Relaxed crystal structures

CdSO4 (Pmn21), relaxed in HSE06:
{"group": "Pmn2_1", "cell": {"a": 6.518, "b": 4.807, "c": 4.833}, "sites": [["Cd", "2a", 0, 0.1244, 0], ["S", "2a", 0, 0.6711, 0.4617], ["O", "2a", 0, 0.3747, 0.3945], ["O", "2a", 0, 0.704, 0.7634], ["O", "4b", 0.1807, 0.8118, 0.3363]]}

CaSeO4 (I41/a), relaxed in HSE06:
{"group": "I4_1/a", "origin": 2, "cell": {"a": 5.065, "c": 11.703}, "sites": [["Ca", "4b", 0, 0.25, 0.625], ["Se", "4a", 0, 0.25, 0.125], ["O", "16f", 0.1305, 0.0106, 0.2005]]}

CaSO4 (I41/amd), relaxed in HSE06:
{"group": "I4_1/amd", "origin": 2, "cell": {"a": 7.049, "c": 6.062}, "sites": [["Ca", "4a", 0, 0.75, 0.125], ["S", "4b", 0, 0.25, 0.375], ["O", "16h", 0, 0.4168, 0.2284]]}

CaSO4 (I-42m), relaxed in HSE06:
{"group": "I-42m", "cell": {"a": 4.968, "c": 6.189}, "sites": [["Ca", "2b", 0, 0, 0.5], ["S", "2a", 0, 0, 0], ["O", "8i", 0.1698, 0.1698, 0.1399]]}

CaSO4 (I41/a), relaxed in HSE06:
{"group": "I4_1/a", "origin": 2, "cell": {"a": 4.864, "c": 11.71}, "sites": [["Ca", "4b", 0, 0.25, 0.625], ["S", "4a", 0, 0.25, 0.125], ["O", "16f", 0.1063, 0.021, 0.1949]]}
